Relaxed structures: TiAl(101) on AlF3(11−20) (rhombohedral trifluoride structure)

The metal film is strained to fit the substrate, and the learned potential PET-MAD placed it. DFT then relaxed the substrate's upper half and the film's two nearest planes, with the rest of the film rigid.

The substrate's slab alone (16 Al and 48 F atoms), relaxed in r2SCAN+rVV10:
64
Lattice="0.2838 4.9942 0 -13.8675 0 0 0 0 29.7802" pbc="T T F"
F -10.87 0.873 5.5
F -3.936 0.873 5.5
F -13.116 4.122 5.5
F -6.182 4.122 5.5
F -8.668 0 6.392
F -1.734 0 6.392
Al -10.415 0.057 6.85
Al -3.481 0.057 6.85
Al -13.571 4.937 6.851
Al -6.637 4.937 6.851
F -12.135 0 7.477
F -5.201 0 7.477
F -7.142 1.531 7.646
F -0.208 1.531 7.646
F -9.909 3.464 7.646
F -2.976 3.464 7.646
F -9.968 1.031 8.248
F -3.035 1.031 8.248
F -7.084 3.963 8.249
F -0.15 3.963 8.249
F -11.992 2.497 8.707
F -5.059 2.497 8.707
Al -13.719 2.47 9.167
Al -10.266 2.525 9.167
Al -6.786 2.47 9.167
Al -3.332 2.525 9.167
F -8.526 2.497 9.636
F -1.592 2.497 9.636
F -13.46 0.996 10.129
F -6.526 0.996 10.129
F -10.524 3.998 10.129
F -3.591 3.998 10.129
F -10.646 1.525 10.634
F -3.712 1.524 10.634
F -13.342 3.468 10.635
F -6.409 3.466 10.636
F -8.664 0.008 11.106
F -1.73 0.004 11.109
Al -10.403 0.031 11.577
Al -3.469 0.03 11.578
Al -13.576 4.961 11.579
Al -6.644 4.962 11.578
F -11.848 4.985 12.028
F -4.915 4.982 12.029
F -0.284 1.45 12.517
F -7.215 1.45 12.519
F -9.817 3.52 12.476
F -2.882 3.521 12.48
F -10.052 0.963 13.1
F -3.119 0.963 13.101
F -7.004 4.023 13.102
F -0.059 4.021 13.104
F -11.992 2.475 13.268
F -5.059 2.483 13.269
Al -13.713 2.443 13.904
Al -6.782 2.447 13.907
Al -10.274 2.564 13.881
Al -3.337 2.563 13.883
F -8.534 2.478 14.355
F -1.595 2.476 14.354
F -10.715 3.484 15.17
F -3.771 3.47 15.185
F -13.247 1.711 15.297
F -6.321 1.728 15.307

The substrate's slab alone (16 Al and 48 F atoms), relaxed in r2SCAN+rVV10:
64
Lattice="0.2838 4.9942 0 -13.8675 0 0 0 0 29.7802" pbc="T T F"
F -10.87 0.873 5.5
F -3.936 0.873 5.5
F -13.116 4.122 5.5
F -6.182 4.122 5.5
F -8.668 0 6.392
F -1.734 0 6.392
Al -10.415 0.057 6.85
Al -3.481 0.057 6.85
Al -13.571 4.937 6.851
Al -6.637 4.937 6.851
F -12.135 0 7.477
F -5.201 0 7.477
F -7.142 1.531 7.646
F -0.208 1.531 7.646
F -9.909 3.464 7.646
F -2.976 3.464 7.646
F -9.968 1.031 8.248
F -3.035 1.031 8.248
F -7.084 3.963 8.249
F -0.15 3.963 8.249
F -11.992 2.497 8.707
F -5.059 2.497 8.707
Al -13.719 2.47 9.167
Al -10.266 2.525 9.167
Al -6.786 2.47 9.167
Al -3.332 2.525 9.167
F -8.526 2.497 9.636
F -1.592 2.497 9.636
F -13.46 0.996 10.129
F -6.526 0.996 10.129
F -10.524 3.998 10.129
F -3.591 3.998 10.129
F -10.642 1.528 10.637
F -3.709 1.528 10.637
F -13.343 3.466 10.637
F -6.409 3.466 10.637
F -8.668 0 11.107
F -1.734 0 11.107
Al -10.405 0.032 11.578
Al -3.472 0.032 11.578
Al -13.58 4.962 11.578
Al -6.646 4.962 11.578
F -12.134 0 12.027
F -5.201 0 12.027
F -7.227 1.462 12.497
F -0.293 1.462 12.497
F -9.825 3.532 12.498
F -2.891 3.532 12.498
F -10.052 0.965 13.104
F -3.118 0.965 13.104
F -6.999 4.029 13.104
F -0.065 4.029 13.104
F -11.992 2.497 13.265
F -5.059 2.497 13.265
Al -13.712 2.438 13.893
Al -6.778 2.438 13.893
Al -10.273 2.555 13.894
Al -3.339 2.555 13.894
F -8.525 2.497 14.355
F -1.592 2.497 14.355
F -13.255 1.612 15.238
F -6.322 1.612 15.238
F -10.73 3.377 15.241
F -3.797 3.377 15.241

The strained film alone (20 Al and 20 Ti atoms), relaxed in r2SCAN+rVV10:
40
Lattice="0.2838 4.9942 0 -13.8675 0 0 0 0 29.7802" pbc="T T F"
Al -11.644 0.981 17.396
Al -8.87 0.981 17.396
Al -6.097 0.981 17.396
Al -3.323 0.981 17.396
Al -0.55 0.981 17.396
Ti -12.916 3.458 17.514
Ti -10.143 3.458 17.514
Ti -7.369 3.458 17.514
Ti -4.596 3.458 17.514
Ti -1.822 3.458 17.514
Ti -13.014 0.036 19.776
Ti -10.24 0.036 19.776
Ti -7.467 0.036 19.776
Ti -4.693 0.036 19.776
Ti -1.92 0.036 19.776
Al -11.494 2.534 19.752
Al -8.721 2.534 19.752
Al -5.947 2.534 19.752
Al -3.174 2.534 19.752
Al -0.4 2.534 19.752
Ti -12.853 1.639 22.066
Ti -10.08 1.639 22.066
Ti -7.306 1.639 22.066
Ti -4.533 1.639 22.066
Ti -1.759 1.639 22.066
Al -11.325 4.136 22.066
Al -8.551 4.136 22.066
Al -5.778 4.136 22.066
Al -3.004 4.136 22.066
Al -0.231 4.136 22.066
Al -11.517 0.759 24.374
Al -8.743 0.759 24.374
Al -5.97 0.759 24.374
Al -3.196 0.759 24.374
Al -0.423 0.759 24.374
Ti -12.762 3.256 24.374
Ti -9.988 3.256 24.374
Ti -7.215 3.256 24.374
Ti -4.441 3.256 24.374
Ti -1.668 3.256 24.374
